Relaxed structures from a DFT study of these cases:
- an O vacancy with added N near the interface of amorphous Al2O3 on amorphous In3GaZn2O8
- an O vacancy near the interface of amorphous Al2O3 on amorphous In3GaZn2O8

They can include metastable forms and reference structures, such as a clean host or a free molecule. Learned potentials proposed many of the starting structures, and made any amorphous part.

A periodic cell (Al52Ga10In30NO157Zn20, net moment 1 μB), relaxed in r2SCAN:
270
Lattice="11 0 0 0 11 0 0 0 26.1985" pbc="T T T"
O 7.56 9.463 0.249
O 0.403 10.14 0.2
In 8.218 3.518 0.428
In 2.552 3.75 0.598
O 5.568 7.156 0.592
Zn 6.946 0.216 0.833
Zn 3.584 0.371 0.787
O 9.304 5.161 0.957
Ga 5.738 5.272 1.044
O 5.994 3.161 1.141
In 3.501 7.472 1.094
In 9.414 9.142 1.119
O 1.364 7.781 1.164
O 3.868 5.217 1.401
In 0.143 6.068 1.447
Zn 0.036 2.491 1.61
O 9.173 2.248 1.728
O 3.298 9.698 1.732
O 3.305 2.064 1.909
Zn 1.361 9.754 1.967
O 1.063 4.007 2.276
O 5.864 0.11 2.449
O 9.466 7.489 2.414
O 0.866 0.836 2.55
O 8.859 10.548 2.576
O 6.572 5.63 2.724
Zn 8.499 5.723 2.67
In 5.34 2.12 2.804
O 3.959 7.266 3.156
Zn 4.101 5.179 3.403
Ga 10.343 0.13 3.498
Ga 2.345 1.577 3.466
Zn 8.868 2.744 3.557
O 0.592 6.537 3.622
O 0.247 9.468 3.625
In 4.304 9.476 3.569
O 7.166 1.974 3.954
O 9.453 4.524 4.004
Ga 10.197 7.743 4.136
O 4.723 3.539 4.193
O 6.172 8.915 4.191
In 7.271 10.703 4.171
O 3.553 0.396 4.261
In 0.659 4.451 4.319
Zn 2.34 7.14 4.298
O 10.049 1.518 4.614
In 6.427 6.879 4.56
O 2.667 5.304 4.828
O 1.777 2.599 4.886
O 8.547 7.141 5.022
O 2.965 8.741 5.215
Zn 1.19 9.501 5.369
In 6.311 2.888 5.637
O 8.841 10.166 5.585
O 6.855 5.004 5.679
O 10.854 8.114 5.903
Zn 4.295 0.514 6.048
O 6.325 0.485 5.982
In 8.963 5.004 6.062
In 3.142 3.917 6.214
O 0.115 4.859 6.303
O 5.161 6.942 6.263
In 9.169 1.047 6.48
Zn 1.185 1.598 6.513
O 4.51 2.39 6.607
O 8.136 2.957 6.742
In 8.875 8.416 6.867
O 1.19 10.666 6.857
Zn 0.391 6.58 7.072
In 3.897 8.268 7.132
Zn 5.866 5.497 7.321
O 10.625 1.988 7.513
O 4.282 10.315 7.613
O 2.124 2.844 7.73
O 9.369 6.431 7.658
O 1.797 7.767 7.86
O 7.16 8.737 8.015
In 6.421 10.757 8.001
O 4.174 4.729 8.076
Ga 0.936 9.474 8.207
O 8.354 0.546 8.372
In 3.991 2.549 8.704
In 7.775 2.769 8.848
O 10.179 9.15 8.779
O 5.942 1.714 8.901
O 6.831 4.822 8.908
In 0.38 3.019 9.101
Zn 8.64 5.596 9.255
O 4.362 8.048 9.253
O 9.442 3.844 9.691
Zn 2.294 7.497 9.81
O 1.803 9.656 9.836
In 3.938 10.122 9.877
O 3.233 1.093 10.014
In 6.562 8.185 9.963
In 4.84 5.188 10.06
In 9.262 0.057 10.158
O 6.059 10.235 10.188
Ga 10.166 8.041 10.332
O 10.836 1.345 10.382
O 1.85 3.72 10.376
O 8.508 7.196 10.409
O 0.538 6.889 10.591
Zn 1.467 0.423 10.674
O 4.64 3.235 10.717
Zn 5.96 1.615 10.922
O 7.95 1.648 10.858
O 3.209 6.291 11.05
O 6.015 6.487 11.164
O 9.856 9.509 11.503
Ga 3.002 2.709 11.553
In 9.238 2.92 11.837
In 1.437 5.286 11.827
O 3.709 9.535 12.003
Zn 7.882 6.35 12.134
O 2.085 1.262 12.33
In 4.468 7.477 12.293
O 10.85 3.98 12.396
O 7.93 4.486 12.544
O 6.231 8.586 12.629
O 5.286 1.225 12.687
O 2.882 4.036 12.836
Zn 5.499 10.348 12.793
O 9.998 1.386 13.291
Ga 9.9 8.963 13.289
O 8.675 7.568 13.467
Ga 0.814 1.433 13.604
In 2.437 9.482 13.643
O 0.611 8.38 13.7
O 0.907 5.65 13.985
O 3.361 7.54 13.99
Al 10.939 4.217 14.123
Ga 5.864 2.024 14.22
O 5.653 3.868 14.216
Al 7.508 4.191 14.238
Zn 3.815 4.441 14.359
O 7.677 2.39 14.452
In 7.081 8.467 14.559
O 1.283 10.947 14.593
O 0.898 2.875 14.741
O 6.328 10.427 14.675
O 9.403 9.926 14.812
Al 0.746 7.081 14.91
O 9.412 4.503 14.956
In 9.124 1.076 15.21
O 7.244 5.712 15.247
O 3.031 9.38 15.736
O 10.194 7.246 15.795
Al 3.613 7.621 15.835
O 5.21 1.523 15.94
O 3.997 5.741 15.863
Al 8.931 5.977 15.886
O 5.565 7.674 15.89
O 1.888 6.873 16.211
Al 6.132 0.017 16.302
O 2.969 3.494 16.304
Al 5.731 5.811 16.314
Al 9.741 8.932 16.275
Al 1.774 10.507 16.278
Al 1.185 2.635 16.502
O 8.061 8.422 16.585
O 10.343 2.082 16.706
Al 2.349 5.178 16.691
O 7.809 0.408 16.798
O 1.987 1.12 16.915
Al 4.519 2.844 16.961
O 0.244 9.695 16.965
O 0.616 4.306 17.061
O 5.714 4.139 17.156
Al 9.728 3.616 17.416
O 5.508 9.8 17.433
O 8.876 5.21 17.47
Al 6.555 8.138 17.503
O 8.013 2.961 17.826
O 6.542 6.359 17.843
O 3.808 7.726 17.852
Al 7.211 4.608 18.109
Al 7.907 1.307 18.313
Al 4.062 9.371 18.322
O 2.564 10.239 18.256
O 4.156 2.018 18.472
O 2.489 5.301 18.456
Al 2.509 1.122 18.724
Al 0.798 9.601 18.697
O 1.416 2.574 18.861
Al 2.67 6.954 18.945
O 6.446 0.693 19.139
Al 1.029 4.386 19.071
O 10.194 3.513 19.217
O 1.293 7.99 19.203
O 6.918 8.629 19.216
O 10.116 9.077 19.348
O 9.295 0.924 19.367
O 10.936 5.777 19.461
O 0.727 0.192 19.593
Al 10.867 1.87 19.556
Al 5.002 1.542 19.985
N 7.516 4.542 19.964
Al 10.645 7.441 19.986
Al 9.384 5.025 20.063
O 4.576 9.302 20.128
Al 6.393 10.132 20.11
O 8.881 6.82 20.323
Al 9.48 10.409 20.277
O 3.315 0.827 20.428
Al 7.265 7.366 20.405
O 3.379 6.794 20.557
O 5.876 6.319 20.775
O 1.763 4.375 20.929
O 5.827 2.738 21.05
O 7.934 10.254 21.046
Al 4.793 7.716 21.237
O 0.412 1.917 21.306
Al 6.103 4.572 21.28
O 5.535 0.243 21.363
Al 0.94 0.2 21.481
Al 3.772 10.401 21.512
O 2.036 9.796 21.564
Al 2.931 5.5 21.652
O 0.168 7.397 21.684
O 9.851 4.651 21.757
O 6.493 8.399 21.834
O 10.377 10.441 21.778
Al 1.359 3.114 22.102
O 4.345 4.564 22.184
Al 6.457 1.555 22.334
Al 1.68 8.171 22.417
O 3.757 8.39 22.546
Al 0.183 5.749 22.61
Al 7.579 9.553 22.635
O 8.134 2.177 22.663
O 7.145 4.816 22.834
Al 8.695 3.921 22.856
O 1.983 6.376 22.857
O 2.774 2.406 22.957
O 3.95 10.916 23.328
O 0.739 4.086 23.381
O 1.009 0.426 23.453
Al 4.148 3.383 23.493
O 8.996 8.906 23.492
Al 10.457 10.039 23.478
O 6.925 10.993 23.513
O 5.572 2.336 23.704
Al 2.637 0.897 23.885
O 0.74 8.825 23.882
O 10.094 5.923 24.015
O 4.999 6.415 24.048
Al 6.548 5.744 24.234
Al 4.141 7.883 24.194
Al 8.609 1.589 24.303
Al 5.37 10.765 24.385
O 9.285 3.384 24.516
Al 9.299 7.392 24.475
O 9.83 0.359 24.602
O 7.583 7.085 24.829
O 5.404 9.051 24.781
Al 10.966 4.097 24.951
O 4.01 3.388 25.278
O 2.823 8.083 25.33
Al 0.518 0.718 25.393
O 2.336 0.788 25.578
O 7.455 1.771 25.64
Al 5.663 2.549 25.594
O 6.585 4.611 25.592
Al 1.026 8.465 25.647
O 0.366 2.466 25.841
Al 6.566 8.189 25.812
O 5.18 0.729 25.86
O 10.256 7.864 25.866
O 1.057 5.048 25.993

A periodic cell (Al52Ga10In30NO157Zn20, charge -1), relaxed in r2SCAN:
270
Lattice="11 0 0 0 11 0 0 0 26.1985" pbc="T T T"
O 0.373 10.133 0.207
In 8.306 3.499 0.299
O 7.53 9.437 0.263
In 2.533 3.736 0.598
O 5.581 7.118 0.649
Zn 6.889 0.187 0.839
Zn 3.561 0.357 0.777
O 9.274 5.172 0.987
Ga 5.736 5.218 1.058
In 3.495 7.441 1.106
In 9.393 9.141 1.121
O 5.948 3.154 1.155
O 1.344 7.773 1.193
O 3.852 5.197 1.417
In 0.116 6.063 1.439
Zn 0.03 2.476 1.585
O 9.163 2.259 1.706
O 3.282 9.689 1.739
O 3.287 2.047 1.919
Zn 1.343 9.747 1.961
O 1.045 3.991 2.283
O 9.423 7.497 2.436
O 5.834 0.094 2.473
O 0.849 0.828 2.554
O 8.838 10.549 2.585
Zn 8.465 5.708 2.673
In 5.319 2.116 2.809
O 6.539 5.594 2.767
O 3.948 7.26 3.17
Zn 4.096 5.171 3.409
Ga 10.327 0.132 3.495
Ga 2.325 1.564 3.468
Zn 8.842 2.749 3.52
O 0.567 6.529 3.63
O 0.228 9.468 3.632
In 4.294 9.472 3.565
O 7.149 1.97 3.952
O 9.432 4.517 4.015
Ga 10.177 7.74 4.138
O 4.696 3.525 4.221
O 6.155 8.914 4.219
In 7.262 10.698 4.173
O 3.525 0.382 4.277
In 0.638 4.441 4.317
Zn 2.318 7.132 4.289
O 10.023 1.524 4.606
In 6.413 6.872 4.562
O 2.649 5.298 4.831
O 1.763 2.588 4.893
O 8.531 7.136 5.044
O 2.95 8.728 5.218
Zn 1.18 9.5 5.364
In 6.309 2.878 5.642
O 8.832 10.165 5.595
O 6.845 4.992 5.691
O 10.845 8.112 5.907
Zn 4.288 0.504 6.048
O 6.321 0.486 5.985
In 8.953 5.003 6.064
In 3.149 3.894 6.19
O 0.103 4.85 6.308
O 5.158 6.932 6.272
In 9.167 1.05 6.476
Zn 1.183 1.593 6.522
O 4.508 2.373 6.622
O 8.134 2.952 6.75
In 8.87 8.412 6.867
O 1.197 10.66 6.858
Zn 0.387 6.574 7.067
In 3.891 8.261 7.124
Zn 5.863 5.487 7.327
O 10.625 1.968 7.531
O 4.286 10.304 7.611
O 2.12 2.85 7.729
O 9.368 6.431 7.667
O 1.792 7.762 7.862
O 7.16 8.738 8.018
In 6.421 10.757 7.998
O 4.175 4.72 8.08
Ga 0.938 9.471 8.209
O 8.354 0.543 8.372
In 3.987 2.551 8.709
O 10.18 9.158 8.786
O 5.945 1.715 8.902
In 7.782 2.767 8.853
O 6.836 4.817 8.915
In 0.388 3.023 9.106
O 4.366 8.044 9.246
Zn 8.643 5.593 9.26
O 9.45 3.843 9.694
Zn 2.3 7.498 9.807
O 1.803 9.653 9.839
In 3.941 10.111 9.871
O 3.246 1.077 9.997
In 6.567 8.185 9.961
In 9.281 0.058 10.149
In 4.843 5.186 10.059
O 6.061 10.234 10.19
Ga 10.171 8.045 10.335
O 10.851 1.345 10.385
O 1.867 3.731 10.376
O 8.515 7.2 10.408
O 0.543 6.894 10.594
Zn 1.489 0.435 10.674
O 4.644 3.233 10.721
Zn 5.964 1.593 10.909
O 7.961 1.643 10.859
O 3.217 6.298 11.045
O 6.024 6.486 11.155
O 9.867 9.512 11.506
Ga 3.013 2.742 11.575
In 9.242 2.916 11.848
In 1.446 5.301 11.83
O 3.72 9.522 12.002
Zn 7.892 6.359 12.134
O 2.101 1.29 12.324
In 4.489 7.466 12.297
O 10.872 3.966 12.379
O 7.927 4.491 12.524
O 6.251 8.577 12.634
O 5.294 1.221 12.673
O 2.912 4.08 12.847
Zn 5.505 10.34 12.794
O 10.012 1.385 13.299
Ga 9.913 8.966 13.291
O 8.692 7.568 13.465
Ga 0.83 1.428 13.607
In 2.449 9.452 13.643
O 0.616 8.37 13.709
O 0.893 5.662 13.971
O 3.395 7.509 13.996
Al 10.957 4.209 14.106
Ga 5.88 2.044 14.188
O 5.673 3.885 14.196
Al 7.523 4.207 14.228
O 7.692 2.398 14.431
Zn 3.846 4.49 14.377
In 7.108 8.472 14.57
O 1.311 10.939 14.575
O 0.928 2.881 14.727
O 6.334 10.43 14.657
O 9.41 9.921 14.81
O 9.409 4.511 14.885
Al 0.736 7.074 14.924
In 9.124 1.073 15.219
O 7.256 5.723 15.27
O 3.049 9.37 15.708
O 10.185 7.237 15.82
O 5.235 1.553 15.907
O 4.046 5.755 15.911
Al 8.954 5.933 15.882
Al 3.636 7.621 15.852
O 5.595 7.688 15.915
O 1.906 6.864 16.195
Al 6.129 0.037 16.277
O 3.001 3.514 16.287
Al 9.749 8.942 16.294
Al 1.809 10.509 16.273
Al 5.782 5.845 16.382
Al 1.214 2.639 16.493
O 8.061 8.477 16.605
O 10.384 2.059 16.679
Al 2.359 5.181 16.703
O 7.81 0.366 16.79
O 2.035 1.132 16.877
Al 4.545 2.86 16.944
O 0.269 9.704 16.935
O 0.63 4.306 17.038
O 5.759 4.155 17.173
Al 9.76 3.55 17.447
O 8.857 5.108 17.425
O 5.48 9.838 17.398
Al 6.535 8.259 17.504
O 8.051 2.825 17.806
O 6.588 6.442 17.918
O 3.819 7.748 17.855
Al 7.269 4.397 18.146
O 2.575 10.245 18.209
Al 7.905 1.19 18.355
O 4.203 2.006 18.433
Al 4.075 9.393 18.354
O 2.505 5.306 18.457
Al 2.53 1.126 18.705
Al 0.81 9.613 18.677
O 1.427 2.571 18.821
Al 2.681 6.964 18.952
Al 1.054 4.377 19.099
O 6.464 0.584 19.2
O 10.203 3.487 19.224
O 1.295 7.992 19.162
O 6.804 8.528 19.263
O 10.141 9.106 19.293
O 9.319 0.871 19.385
O 10.97 5.746 19.488
O 0.785 0.205 19.572
Al 10.882 1.847 19.555
Al 7.196 6.722 19.708
N 7.48 4.756 19.899
Al 10.63 7.442 19.946
Al 5.049 1.531 19.953
Al 9.345 5.059 20.068
O 8.907 6.888 20.129
O 4.504 9.366 20.149
Al 6.37 9.966 20.313
Al 9.457 10.346 20.292
O 3.343 0.87 20.392
O 3.387 6.812 20.552
O 1.816 4.329 20.9
O 5.875 6.436 20.92
O 5.811 2.816 20.981
O 7.956 10.204 21.111
Al 6.16 4.655 21.242
O 0.426 1.906 21.298
Al 4.795 7.788 21.294
O 5.538 0.344 21.421
Al 0.936 0.192 21.471
Al 3.779 10.485 21.503
Al 2.943 5.503 21.637
O 2.064 9.835 21.577
O 0.168 7.426 21.652
O 9.8 4.674 21.769
O 10.399 10.403 21.764
O 6.133 8.801 21.992
Al 1.384 3.099 22.089
O 4.338 4.581 22.217
Al 6.402 1.703 22.261
Al 1.704 8.15 22.413
Al 0.165 5.758 22.575
O 3.62 8.283 22.605
O 8.102 2.136 22.692
Al 7.559 9.492 22.671
O 7.138 4.77 22.845
O 1.935 6.323 22.825
Al 8.693 3.871 22.892
O 2.778 2.374 22.964
O 0.727 4.064 23.344
O 3.945 10.888 23.34
O 0.982 0.418 23.471
Al 4.128 3.392 23.5
O 8.997 8.852 23.49
Al 10.463 9.985 23.46
O 5.559 2.341 23.704
O 7.028 10.959 23.662
Al 2.623 0.867 23.897
O 0.75 8.801 23.892
O 10.169 5.958 24.03
O 5.001 6.401 24.143
Al 8.333 1.209 24.234
Al 6.546 5.704 24.236
Al 4.113 7.853 24.224
Al 5.369 10.729 24.384
O 9.279 3.504 24.546
Al 9.299 7.367 24.49
O 9.784 0.282 24.586
O 7.579 7.053 24.84
O 5.356 9.033 24.847
Al 10.964 4.122 24.91
O 3.99 3.376 25.285
Al 0.473 0.712 25.362
O 2.8 8.04 25.372
O 2.304 0.765 25.585
Al 5.652 2.555 25.608
O 6.577 4.562 25.594
O 7.426 1.738 25.661
Al 1.01 8.447 25.659
O 0.351 2.46 25.823
Al 6.542 8.144 25.827
O 5.156 0.718 25.851
O 10.241 7.849 25.892
O 1.049 5.037 25.999

A periodic cell (Al52Ga10In30NO157Zn20, net moment 1 μB), relaxed in r2SCAN:
270
Lattice="11 0 0 0 11 0 0 0 26.1985" pbc="T T T"
O 0.346 10.068 0.214
O 7.539 9.467 0.259
In 8.235 3.509 0.411
In 2.553 3.737 0.648
O 5.543 7.155 0.638
Zn 6.936 0.229 0.829
Zn 3.594 0.331 0.786
O 9.231 5.171 1.015
Ga 5.729 5.263 1.063
In 3.469 7.448 1.111
In 9.394 9.105 1.099
O 5.969 3.172 1.163
O 1.321 7.728 1.169
O 3.852 5.209 1.425
In 0.093 6.025 1.436
Zn 0.043 2.418 1.637
O 9.175 2.232 1.722
O 3.274 9.666 1.746
O 3.291 2.03 1.918
Zn 1.339 9.712 1.967
O 1.04 3.969 2.283
O 5.849 0.1 2.444
O 9.443 7.483 2.424
O 0.862 0.784 2.57
O 8.852 10.518 2.58
Zn 8.46 5.719 2.722
In 5.327 2.109 2.809
O 6.529 5.622 2.766
O 3.938 7.254 3.174
Zn 4.12 5.182 3.427
Ga 10.326 0.089 3.518
Ga 2.337 1.538 3.475
Zn 8.866 2.728 3.545
O 0.572 6.506 3.626
O 0.242 9.433 3.637
In 4.289 9.452 3.576
O 7.16 1.963 3.948
O 9.441 4.503 4.024
Ga 10.192 7.727 4.134
O 4.71 3.522 4.213
O 6.158 8.913 4.214
In 7.266 10.693 4.159
O 3.553 0.372 4.274
In 0.649 4.429 4.327
Zn 2.315 7.119 4.301
O 10.047 1.503 4.61
In 6.418 6.879 4.583
O 2.656 5.287 4.834
O 1.774 2.575 4.889
O 8.542 7.126 5.028
O 2.954 8.716 5.226
Zn 1.185 9.484 5.376
In 6.317 2.874 5.638
O 8.85 10.157 5.575
O 6.852 4.99 5.692
O 10.852 8.094 5.909
O 6.338 0.48 5.984
Zn 4.304 0.5 6.051
In 8.961 4.992 6.073
In 3.152 3.888 6.197
O 0.112 4.837 6.319
O 5.158 6.927 6.28
In 9.169 1.038 6.476
Zn 1.185 1.583 6.519
O 4.519 2.371 6.619
O 8.142 2.946 6.746
In 8.88 8.408 6.861
O 1.202 10.652 6.86
Zn 0.394 6.563 7.075
In 3.891 8.257 7.133
Zn 5.865 5.477 7.329
O 10.628 1.956 7.531
O 4.291 10.302 7.615
O 2.126 2.836 7.729
O 9.37 6.427 7.665
O 1.795 7.757 7.869
O 7.165 8.734 8.004
In 6.426 10.753 7.999
O 4.176 4.716 8.084
Ga 0.942 9.467 8.213
O 8.358 0.538 8.373
In 3.994 2.547 8.708
In 7.784 2.762 8.848
O 10.183 9.154 8.784
O 5.948 1.708 8.902
O 6.838 4.812 8.919
In 0.392 3.019 9.096
Zn 8.645 5.59 9.258
O 4.369 8.041 9.253
O 9.454 3.841 9.69
Zn 2.301 7.497 9.813
O 1.81 9.654 9.841
In 6.568 8.177 9.942
In 3.946 10.115 9.871
O 3.248 1.084 10.01
In 4.846 5.186 10.062
In 9.283 0.058 10.151
O 6.066 10.224 10.193
Ga 10.173 8.04 10.33
O 10.848 1.351 10.393
O 1.865 3.721 10.377
O 8.515 7.198 10.406
O 0.546 6.893 10.599
Zn 1.484 0.432 10.67
O 4.649 3.234 10.722
Zn 5.969 1.609 10.909
O 7.962 1.646 10.86
O 3.22 6.298 11.054
O 6.026 6.49 11.158
O 9.87 9.507 11.505
Ga 3.016 2.722 11.566
In 9.251 2.926 11.828
In 1.451 5.293 11.823
O 3.725 9.53 12.006
Zn 7.89 6.361 12.127
O 2.102 1.271 12.329
In 4.489 7.476 12.294
O 10.864 3.988 12.384
O 7.944 4.499 12.544
O 6.252 8.582 12.644
O 5.293 1.232 12.673
O 2.905 4.06 12.842
Zn 5.51 10.35 12.777
O 10.007 1.392 13.291
Ga 9.923 8.956 13.282
O 8.702 7.556 13.474
Ga 0.824 1.425 13.599
In 2.454 9.474 13.645
O 0.626 8.376 13.715
O 0.915 5.657 13.992
O 3.401 7.531 14.002
Al 10.961 4.214 14.108
Ga 5.873 2.064 14.181
O 5.675 3.908 14.206
Al 7.529 4.211 14.238
Zn 3.841 4.495 14.358
O 7.685 2.408 14.452
In 7.13 8.501 14.552
O 1.295 10.943 14.588
O 0.929 2.879 14.718
O 6.331 10.443 14.656
O 9.403 9.915 14.801
O 9.427 4.504 14.927
Al 0.749 7.08 14.925
In 9.121 1.07 15.199
O 7.268 5.715 15.306
O 3.041 9.377 15.725
O 10.198 7.245 15.828
Al 3.624 7.63 15.849
O 5.226 1.577 15.905
O 4.041 5.767 15.899
Al 8.97 5.947 15.889
O 5.608 7.686 15.928
O 1.906 6.875 16.212
Al 6.12 0.066 16.266
O 2.999 3.522 16.28
Al 9.755 8.948 16.286
Al 1.798 10.515 16.281
Al 5.77 5.857 16.367
Al 1.219 2.635 16.471
O 8.066 8.478 16.599
O 10.38 2.054 16.667
Al 2.362 5.186 16.694
O 7.802 0.39 16.78
O 2.047 1.14 16.881
Al 4.538 2.875 16.944
O 0.638 4.294 17.047
O 0.259 9.71 16.953
O 5.744 4.186 17.176
Al 9.774 3.557 17.412
O 5.46 9.861 17.377
O 8.878 5.13 17.451
Al 6.52 8.306 17.452
O 8.036 2.863 17.825
O 3.838 7.75 17.864
O 6.62 6.43 17.963
Al 7.268 4.454 18.084
O 2.56 10.254 18.226
Al 7.899 1.21 18.342
Al 4.064 9.407 18.345
O 4.208 2.043 18.448
O 2.526 5.3 18.452
Al 2.55 1.141 18.703
Al 0.803 9.601 18.692
O 1.428 2.556 18.841
Al 2.697 6.958 18.955
Al 1.091 4.359 19.09
O 6.45 0.615 19.178
O 10.202 3.468 19.195
O 1.302 7.981 19.173
O 6.819 8.62 19.208
O 10.114 9.059 19.305
O 9.309 0.872 19.364
O 10.995 5.731 19.463
O 0.738 0.177 19.594
Al 10.879 1.831 19.555
Al 7.165 6.931 19.665
N 7.505 4.582 19.936
Al 10.633 7.41 19.924
Al 5.054 1.559 19.974
Al 9.418 4.974 20.018
O 8.849 6.754 20.049
O 4.509 9.365 20.138
Al 6.355 10.033 20.294
Al 9.463 10.352 20.279
O 3.338 0.88 20.389
O 3.416 6.786 20.555
O 5.928 6.416 20.84
O 1.818 4.321 20.913
O 5.862 2.822 21.008
O 7.948 10.226 21.083
O 0.415 1.902 21.299
Al 6.126 4.645 21.324
Al 4.801 7.779 21.302
O 5.535 0.362 21.398
Al 0.919 0.187 21.492
Al 3.768 10.488 21.489
O 0.116 7.417 21.638
O 2.051 9.827 21.562
O 9.858 4.619 21.696
Al 2.923 5.505 21.653
O 10.377 10.402 21.769
O 6.152 8.785 21.963
Al 1.352 3.101 22.102
O 4.346 4.594 22.218
Al 6.47 1.669 22.322
Al 1.669 8.159 22.402
Al 0.104 5.753 22.573
O 3.604 8.28 22.59
O 8.136 2.271 22.697
Al 7.527 9.574 22.667
O 1.876 6.319 22.819
O 7.152 4.853 22.865
O 2.755 2.403 22.993
Al 8.766 4.051 22.973
O 3.952 10.907 23.309
O 0.667 4.051 23.373
O 0.991 0.417 23.456
Al 4.122 3.403 23.516
O 8.94 8.893 23.497
Al 10.411 9.991 23.463
O 6.994 0.077 23.579
O 5.559 2.379 23.707
O 9.84 5.893 23.834
Al 2.629 0.864 23.892
O 0.708 8.798 23.875
O 4.967 6.426 24.103
Al 4.104 7.895 24.221
Al 8.512 1.491 24.276
Al 6.515 5.754 24.261
Al 5.379 10.786 24.368
Al 9.215 7.375 24.452
O 9.803 0.315 24.592
O 9.312 3.346 24.599
O 5.35 9.082 24.828
O 7.519 7.103 24.869
Al 0.034 3.868 24.981
O 3.978 3.383 25.302
Al 0.509 0.613 25.377
O 2.78 8.043 25.357
O 2.329 0.639 25.572
Al 5.651 2.57 25.608
O 6.562 4.599 25.602
Al 0.987 8.406 25.64
O 7.432 1.773 25.668
O 5.161 0.748 25.847
O 10.227 7.779 25.831
Al 6.512 8.204 25.846
O 0.424 2.339 25.874
O 0.997 4.96 25.989
